Relaxed structures from a DFT study of SiH2F adsorbed on Si-terminated NiSi2(111)

They can include metastable forms and reference structures, such as a clean host or a free molecule. Learned potentials proposed many of the starting structures, and made any amorphous part.

A slab (FH2Ni36Si73), relaxed in rev-vdW-DF2 with the first 54 atoms held:
112
Lattice="11.5344 0 0 -5.7672 9.9891 0 0 0 27.5" pbc="T T F"
Si 0 2.22 6
Si 3.845 2.22 6
Si 7.69 2.22 6
Si -1.922 5.55 6
Si 1.922 5.55 6
Si 5.767 5.55 6
Si -3.845 8.879 6
Si 0 8.879 6
Si 3.845 8.879 6
Ni 1.922 1.11 6.785
Ni 5.767 1.11 6.785
Ni 9.612 1.11 6.785
Ni 0 4.44 6.785
Ni 3.845 4.44 6.785
Ni 7.69 4.44 6.785
Ni -1.922 7.769 6.785
Ni 1.922 7.769 6.785
Ni 5.767 7.769 6.785
Si 0 0 7.57
Si 3.845 0 7.57
Si 7.69 0 7.57
Si -1.922 3.33 7.57
Si 1.922 3.33 7.57
Si 5.767 3.33 7.57
Si -3.845 6.659 7.57
Si 0 6.659 7.57
Si 3.845 6.659 7.57
Si 1.922 1.11 9.139
Si 5.767 1.11 9.139
Si 9.612 1.11 9.139
Si 0 4.44 9.139
Si 3.845 4.44 9.139
Si 7.69 4.44 9.139
Si -1.922 7.769 9.139
Si 1.922 7.769 9.139
Si 5.767 7.769 9.139
Ni 0 0 9.924
Ni 3.845 0 9.924
Ni 7.69 0 9.924
Ni -1.922 3.33 9.924
Ni 1.922 3.33 9.924
Ni 5.767 3.33 9.924
Ni -3.845 6.659 9.924
Ni 0 6.659 9.924
Ni 3.845 6.659 9.924
Si 0 2.22 10.709
Si 3.845 2.22 10.709
Si 7.69 2.22 10.709
Si -1.922 5.55 10.709
Si 1.922 5.55 10.709
Si 5.767 5.55 10.709
Si -3.845 8.879 10.709
Si 0 8.879 10.709
Si 3.845 8.879 10.709
Si -1.889 3.31 12.276
Si 1.955 3.312 12.274
Si 5.8 3.312 12.274
Si -3.812 6.64 12.273
Si 0.034 6.639 12.274
Si 3.878 6.64 12.277
Si -5.735 9.969 12.274
Si -1.888 9.971 12.263
Si 1.958 9.969 12.274
Ni 0.039 2.196 13.061
Ni 3.881 2.192 13.056
Ni 7.721 2.197 13.061
Ni -1.888 5.534 13.062
Ni 1.959 5.529 13.068
Ni 5.802 5.53 13.07
Ni -3.801 8.864 13.055
Ni 0.031 8.862 13.056
Ni 3.881 8.857 13.07
Si 3.883 4.41 13.835
Si 1.954 7.751 13.834
Si 5.815 7.753 13.832
Si 1.962 1.089 13.856
Si 5.804 1.087 13.855
Si 9.65 1.093 13.853
Si 0.033 4.415 13.853
Si 7.732 4.415 13.853
Si -1.883 7.749 13.855
Si 0.058 2.184 15.447
Si 3.9 2.187 15.435
Si 7.742 2.185 15.445
Si -1.868 5.522 15.447
Si 0.054 8.848 15.434
Si -3.782 8.851 15.433
Si 1.963 5.508 15.46
Si 5.827 5.516 15.46
Si 3.902 8.85 15.462
Ni 3.897 4.394 16.124
Ni 1.963 7.741 16.122
Ni 5.845 7.749 16.118
Ni 1.982 1.079 16.165
Ni 5.821 1.077 16.163
Ni 9.667 1.082 16.162
Ni 0.043 4.4 16.163
Ni 7.749 4.404 16.16
Ni -1.864 7.74 16.165
Si -1.872 3.295 16.879
Si 1.985 3.305 16.899
Si 5.811 3.302 16.892
Si -3.796 6.636 16.895
Si 0.064 6.631 16.899
Si 3.902 6.628 16.858
Si -5.709 9.948 16.896
Si 1.974 9.945 16.894
Si -1.867 9.958 16.87
Si 4.203 6.829 19.167
H 4.244 8.278 19.532
H 5.473 6.142 19.559
F 2.99 6.14 19.989

A slab (FH2Ni36Si73), relaxed in rev-vdW-DF2 with the first 54 atoms held:
112
Lattice="11.5344 0 0 -5.7672 9.9891 0 0 0 27.5" pbc="T T F"
Si 0 2.22 6
Si 3.845 2.22 6
Si 7.69 2.22 6
Si -1.922 5.55 6
Si 1.922 5.55 6
Si 5.767 5.55 6
Si -3.845 8.879 6
Si 0 8.879 6
Si 3.845 8.879 6
Ni 1.922 1.11 6.785
Ni 5.767 1.11 6.785
Ni 9.612 1.11 6.785
Ni 0 4.44 6.785
Ni 3.845 4.44 6.785
Ni 7.69 4.44 6.785
Ni -1.922 7.769 6.785
Ni 1.922 7.769 6.785
Ni 5.767 7.769 6.785
Si 0 0 7.57
Si 3.845 0 7.57
Si 7.69 0 7.57
Si -1.922 3.33 7.57
Si 1.922 3.33 7.57
Si 5.767 3.33 7.57
Si -3.845 6.659 7.57
Si 0 6.659 7.57
Si 3.845 6.659 7.57
Si 1.922 1.11 9.139
Si 5.767 1.11 9.139
Si 9.612 1.11 9.139
Si 0 4.44 9.139
Si 3.845 4.44 9.139
Si 7.69 4.44 9.139
Si -1.922 7.769 9.139
Si 1.922 7.769 9.139
Si 5.767 7.769 9.139
Ni 0 0 9.924
Ni 3.845 0 9.924
Ni 7.69 0 9.924
Ni -1.922 3.33 9.924
Ni 1.922 3.33 9.924
Ni 5.767 3.33 9.924
Ni -3.845 6.659 9.924
Ni 0 6.659 9.924
Ni 3.845 6.659 9.924
Si 0 2.22 10.709
Si 3.845 2.22 10.709
Si 7.69 2.22 10.709
Si -1.922 5.55 10.709
Si 1.922 5.55 10.709
Si 5.767 5.55 10.709
Si -3.845 8.879 10.709
Si 0 8.879 10.709
Si 3.845 8.879 10.709
Si -1.89 3.311 12.273
Si 1.956 3.309 12.274
Si 5.801 3.31 12.277
Si -3.812 6.639 12.274
Si 0.035 6.641 12.263
Si 3.88 6.64 12.274
Si -5.734 9.97 12.276
Si -1.889 9.971 12.274
Si 1.956 9.972 12.274
Ni 0.035 2.204 13.062
Ni 3.882 2.2 13.068
Ni 7.725 2.2 13.07
Ni -1.878 5.534 13.055
Ni 1.953 5.532 13.056
Ni 5.804 5.527 13.07
Ni -3.805 8.856 13.061
Ni 0.036 8.852 13.056
Ni 3.876 8.856 13.061
Si 5.806 1.08 13.835
Si 3.877 4.421 13.834
Si 7.737 4.423 13.831
Si 1.956 1.085 13.853
Si 9.654 1.085 13.853
Si 0.039 4.419 13.855
Si -1.883 7.748 13.856
Si 1.959 7.747 13.855
Si 5.806 7.752 13.853
Si 0.055 2.192 15.447
Si -1.859 5.522 15.433
Si 1.977 5.518 15.434
Si -3.786 8.843 15.447
Si 0.055 8.846 15.435
Si 3.897 8.844 15.445
Si 3.886 2.178 15.46
Si 7.75 2.187 15.46
Si 5.825 5.521 15.462
Ni 5.82 1.064 16.124
Ni 3.886 4.411 16.122
Ni 7.768 4.42 16.117
Ni 1.966 1.07 16.163
Ni 9.672 1.074 16.16
Ni 0.059 4.41 16.165
Ni -1.862 7.738 16.165
Ni 1.977 7.736 16.163
Ni 5.823 7.742 16.162
Si -1.873 3.306 16.895
Si 1.987 3.301 16.899
Si 5.825 3.298 16.858
Si -3.786 6.618 16.896
Si 0.056 6.628 16.87
Si 3.897 6.616 16.894
Si -5.716 9.955 16.879
Si -1.859 9.964 16.9
Si 1.966 9.961 16.892
Si 6.132 3.505 19.166
H 6.173 4.956 19.526
H 7.402 2.82 19.555
F 4.921 2.82 19.993

A slab (FH2Ni36Si73), relaxed in rev-vdW-DF2 with the first 54 atoms held:
112
Lattice="11.5344 0 0 -5.7672 9.9891 0 0 0 27.5" pbc="T T F"
Si 0 2.22 6
Si 3.845 2.22 6
Si 7.69 2.22 6
Si -1.922 5.55 6
Si 1.922 5.55 6
Si 5.767 5.55 6
Si -3.845 8.879 6
Si 0 8.879 6
Si 3.845 8.879 6
Ni 1.922 1.11 6.785
Ni 5.767 1.11 6.785
Ni 9.612 1.11 6.785
Ni 0 4.44 6.785
Ni 3.845 4.44 6.785
Ni 7.69 4.44 6.785
Ni -1.922 7.769 6.785
Ni 1.922 7.769 6.785
Ni 5.767 7.769 6.785
Si 0 0 7.57
Si 3.845 0 7.57
Si 7.69 0 7.57
Si -1.922 3.33 7.57
Si 1.922 3.33 7.57
Si 5.767 3.33 7.57
Si -3.845 6.659 7.57
Si 0 6.659 7.57
Si 3.845 6.659 7.57
Si 1.922 1.11 9.139
Si 5.767 1.11 9.139
Si 9.612 1.11 9.139
Si 0 4.44 9.139
Si 3.845 4.44 9.139
Si 7.69 4.44 9.139
Si -1.922 7.769 9.139
Si 1.922 7.769 9.139
Si 5.767 7.769 9.139
Ni 0 0 9.924
Ni 3.845 0 9.924
Ni 7.69 0 9.924
Ni -1.922 3.33 9.924
Ni 1.922 3.33 9.924
Ni 5.767 3.33 9.924
Ni -3.845 6.659 9.924
Ni 0 6.659 9.924
Ni 3.845 6.659 9.924
Si 0 2.22 10.709
Si 3.845 2.22 10.709
Si 7.69 2.22 10.709
Si -1.922 5.55 10.709
Si 1.922 5.55 10.709
Si 5.767 5.55 10.709
Si -3.845 8.879 10.709
Si 0 8.879 10.709
Si 3.845 8.879 10.709
Si -1.889 3.31 12.276
Si 1.956 3.313 12.274
Si 5.801 3.312 12.274
Si -3.812 6.64 12.274
Si 0.034 6.639 12.273
Si 3.879 6.64 12.277
Si -5.736 9.969 12.274
Si -1.89 9.97 12.263
Si 1.957 9.97 12.273
Ni 0.04 2.197 13.061
Ni 3.88 2.192 13.056
Ni 7.721 2.196 13.062
Ni -1.886 5.534 13.062
Ni 1.96 5.53 13.07
Ni 5.803 5.529 13.068
Ni -3.803 8.863 13.056
Ni 0.029 8.863 13.055
Ni 3.881 8.857 13.07
Si 3.884 4.41 13.835
Si 1.952 7.752 13.831
Si 5.813 7.751 13.835
Si 1.961 1.088 13.855
Si 5.804 1.088 13.855
Si 9.65 1.093 13.854
Si 0.034 4.415 13.854
Si 7.733 4.415 13.853
Si -1.885 7.749 13.855
Si 0.059 2.186 15.445
Si 3.9 2.187 15.435
Si 7.742 2.184 15.446
Si -1.865 5.523 15.447
Si -3.788 8.848 15.435
Si 0.047 8.852 15.432
Si 1.975 5.516 15.462
Si 5.838 5.509 15.458
Si 3.9 8.85 15.462
Ni 3.905 4.394 16.123
Ni 5.838 7.74 16.123
Ni 1.956 7.75 16.116
Ni 1.98 1.077 16.163
Ni 5.819 1.079 16.165
Ni 9.669 1.082 16.163
Ni 0.052 4.404 16.163
Ni 7.758 4.4 16.161
Ni -1.869 7.741 16.165
Si -1.864 3.296 16.879
Si 1.988 3.303 16.894
Si 5.815 3.305 16.898
Si -3.799 6.631 16.898
Si 0.06 6.637 16.896
Si 3.899 6.629 16.859
Si -5.711 9.946 16.894
Si 1.972 9.949 16.896
Si -1.868 9.958 16.87
Si 3.57 6.83 19.165
H 2.297 6.143 19.545
H 3.528 8.28 19.532
F 4.777 6.143 19.997

A slab (FH2Ni36Si73), relaxed in rev-vdW-DF2 with the first 54 atoms held:
112
Lattice="11.5344 0 0 -5.7672 9.9891 0 0 0 27.5" pbc="T T F"
Si 0 2.22 6
Si 3.845 2.22 6
Si 7.69 2.22 6
Si -1.922 5.55 6
Si 1.922 5.55 6
Si 5.767 5.55 6
Si -3.845 8.879 6
Si 0 8.879 6
Si 3.845 8.879 6
Ni 1.922 1.11 6.785
Ni 5.767 1.11 6.785
Ni 9.612 1.11 6.785
Ni 0 4.44 6.785
Ni 3.845 4.44 6.785
Ni 7.69 4.44 6.785
Ni -1.922 7.769 6.785
Ni 1.922 7.769 6.785
Ni 5.767 7.769 6.785
Si 0 0 7.57
Si 3.845 0 7.57
Si 7.69 0 7.57
Si -1.922 3.33 7.57
Si 1.922 3.33 7.57
Si 5.767 3.33 7.57
Si -3.845 6.659 7.57
Si 0 6.659 7.57
Si 3.845 6.659 7.57
Si 1.922 1.11 9.139
Si 5.767 1.11 9.139
Si 9.612 1.11 9.139
Si 0 4.44 9.139
Si 3.845 4.44 9.139
Si 7.69 4.44 9.139
Si -1.922 7.769 9.139
Si 1.922 7.769 9.139
Si 5.767 7.769 9.139
Ni 0 0 9.924
Ni 3.845 0 9.924
Ni 7.69 0 9.924
Ni -1.922 3.33 9.924
Ni 1.922 3.33 9.924
Ni 5.767 3.33 9.924
Ni -3.845 6.659 9.924
Ni 0 6.659 9.924
Ni 3.845 6.659 9.924
Si 0 2.22 10.709
Si 3.845 2.22 10.709
Si 7.69 2.22 10.709
Si -1.922 5.55 10.709
Si 1.922 5.55 10.709
Si 5.767 5.55 10.709
Si -3.845 8.879 10.709
Si 0 8.879 10.709
Si 3.845 8.879 10.709
Si -1.887 3.311 12.271
Si 1.951 3.313 12.271
Si 5.798 3.314 12.268
Si -3.804 6.636 12.274
Si 0.034 6.639 12.271
Si 3.875 6.638 12.276
Si -5.734 9.974 12.275
Si -1.893 9.97 12.268
Si 1.958 9.969 12.268
Ni 0.036 2.207 13.077
Ni 3.879 2.2 13.058
Ni 7.721 2.199 13.053
Ni -1.875 5.522 13.077
Ni 1.952 5.524 13.077
Ni 5.806 5.532 13.062
Ni -3.81 8.854 13.062
Ni 0.033 8.863 13.053
Ni 3.882 8.858 13.064
Si 1.961 1.084 13.844
Si 5.804 1.089 13.845
Si 9.647 1.089 13.845
Si 3.887 4.419 13.844
Si 7.729 4.416 13.848
Si -1.882 7.747 13.848
Si 1.958 7.75 13.845
Si 0.041 4.416 13.91
Si 5.805 7.747 13.858
Si 3.913 2.181 15.427
Si 7.732 2.18 15.421
Si 5.822 5.519 15.443
Si -3.791 8.848 15.444
Si 3.904 8.846 15.444
Si 0.056 8.863 15.421
Si 0.057 2.201 15.456
Si -1.863 5.516 15.455
Si 1.968 5.51 15.456
Ni 1.978 1.082 16.143
Ni 9.666 1.081 16.146
Ni 3.898 4.406 16.144
Ni 7.746 4.404 16.149
Ni -1.864 7.739 16.149
Ni 1.976 7.737 16.146
Ni 5.825 1.077 16.156
Ni 5.825 7.736 16.164
Ni 0.044 4.415 16.305
Si 2.022 3.273 16.911
Si 5.819 3.3 16.883
Si 9.619 3.272 16.89
Si -3.79 6.628 16.899
Si 3.902 6.628 16.901
Si 0.054 6.684 16.89
Si -5.712 9.957 16.901
Si -1.871 9.96 16.882
Si 1.979 9.957 16.88
Si 0.17 4.348 18.667
H 0.134 2.955 19.221
H 1.352 5.082 19.226
F -1.122 5.088 19.35
